Relaxed structures: P4/mmm MnIr(112) on Fm-3m Cu(100)

2 cells of MnIr(112) on 6 of Cu(100), with [11-1] along [011]; the film is strained by −1.9% and −4.3% in the plane and +3.4% along its normal. The learned potential PET-MAD placed the film on the substrate, for up to three pairs of terminations. DFT then relaxed up to 6 Å on each side of the interface, with the rest of the substrate held and the rest of the film rigid, and the same atoms of each slab alone.

The interface (42 Cu, 18 Ir and 18 Mn atoms), relaxed in r2SCAN+rVV10:
78
Lattice="5.0479 0 0 0 7.5718 0 0 0 38.4" pbc="T T F"
Cu 0 2.523 7.595
Cu 2.524 2.523 7.595
Cu 0 5.047 7.595
Cu 2.524 5.047 7.595
Cu 0 7.57 7.595
Cu 2.524 7.57 7.595
Cu 1.261 1.261 9.312
Cu 3.785 1.261 9.312
Cu 1.261 3.784 9.312
Cu 3.785 3.784 9.312
Cu 1.261 6.308 9.312
Cu 3.785 6.308 9.312
Cu 0.001 0.001 11.09
Cu 2.525 0.001 11.09
Cu 0.001 2.525 11.09
Cu 2.525 2.525 11.09
Cu 0.001 5.049 11.09
Cu 2.525 5.049 11.09
Cu 1.262 1.262 12.844
Cu 3.786 1.262 12.844
Cu 1.262 3.786 12.844
Cu 3.786 3.786 12.844
Cu 1.262 6.31 12.844
Cu 3.786 6.31 12.844
Cu 0.001 0.048 14.62
Cu 2.523 0.05 14.62
Cu 0.001 2.475 14.62
Cu 2.522 2.474 14.62
Cu 2.525 5.047 14.618
Cu 5.045 5.046 14.622
Cu 1.261 3.689 16.314
Cu 3.782 3.686 16.314
Cu 1.261 6.404 16.31
Cu 3.782 6.408 16.311
Cu 1.271 1.262 16.616
Cu 3.788 1.262 16.599
Cu 2.511 5.049 17.828
Cu 5.044 5.047 17.835
Cu 0.009 2.703 18.328
Cu 0.009 7.39 18.319
Cu 2.534 2.718 18.369
Cu 2.534 7.379 18.357
Mn 1.254 1.252 20.03
Ir 3.807 1.252 20.025
Mn 1.231 5.034 19.989
Ir 3.768 5.035 19.978
Ir 2.458 3.152 21.264
Mn 4.975 3.162 21.284
Ir 2.459 6.92 21.261
Mn 4.975 6.911 21.282
Mn 3.619 1.25 22.636
Ir 1.097 1.25 22.634
Ir 1.099 5.037 22.638
Mn 3.619 5.037 22.655
Mn 2.272 3.142 23.96
Ir 4.804 3.141 23.977
Mn 2.273 6.93 23.959
Ir 4.805 6.931 23.978
Mn 0.938 1.25 25.291
Ir 3.462 1.25 25.291
Mn 0.938 5.036 25.291
Ir 3.462 5.036 25.291
Ir 2.112 3.143 26.652
Mn 4.636 3.143 26.652
Ir 2.112 6.929 26.652
Mn 4.636 6.929 26.652
Ir 0.762 1.25 28.012
Mn 3.286 1.25 28.012
Ir 0.762 5.036 28.012
Mn 3.286 5.036 28.012
Mn 1.936 3.143 29.373
Ir 4.46 3.143 29.373
Mn 1.936 6.929 29.373
Ir 4.46 6.929 29.373
Mn 0.586 1.25 30.734
Ir 3.11 1.25 30.734
Mn 0.586 5.036 30.734
Ir 3.11 5.036 30.734

The strained slab of P4/mmm MnIr(112) alone (18 Ir and 18 Mn atoms), relaxed in r2SCAN+rVV10:
36
Lattice="5.0479 0 0 0 7.5718 0 0 0 24" pbc="T T F"
Mn 1.243 1.252 6.58
Mn 1.243 5.037 6.58
Ir 3.789 1.251 6.793
Ir 3.789 5.037 6.793
Ir 2.427 3.144 7.946
Ir 2.427 6.93 7.946
Mn 4.954 3.144 8.031
Mn 4.954 6.93 8.031
Ir 1.079 1.251 9.35
Mn 3.595 1.251 9.363
Ir 1.079 5.037 9.35
Mn 3.595 5.037 9.363
Mn 2.257 3.144 10.666
Ir 4.787 3.144 10.694
Mn 2.257 6.93 10.666
Ir 4.787 6.93 10.694
Mn 0.92 1.251 12
Ir 3.444 1.251 12
Mn 0.92 5.037 12
Ir 3.444 5.037 12
Ir 2.094 3.144 13.361
Mn 4.618 3.144 13.361
Ir 2.094 6.93 13.361
Mn 4.618 6.93 13.361
Ir 0.744 1.251 14.721
Mn 3.268 1.251 14.721
Ir 0.744 5.037 14.721
Mn 3.268 5.037 14.721
Mn 1.918 3.144 16.082
Ir 4.442 3.144 16.082
Mn 1.918 6.93 16.082
Ir 4.442 6.93 16.082
Mn 0.568 1.251 17.442
Ir 3.092 1.251 17.442
Mn 0.568 5.037 17.442
Ir 3.092 5.037 17.442
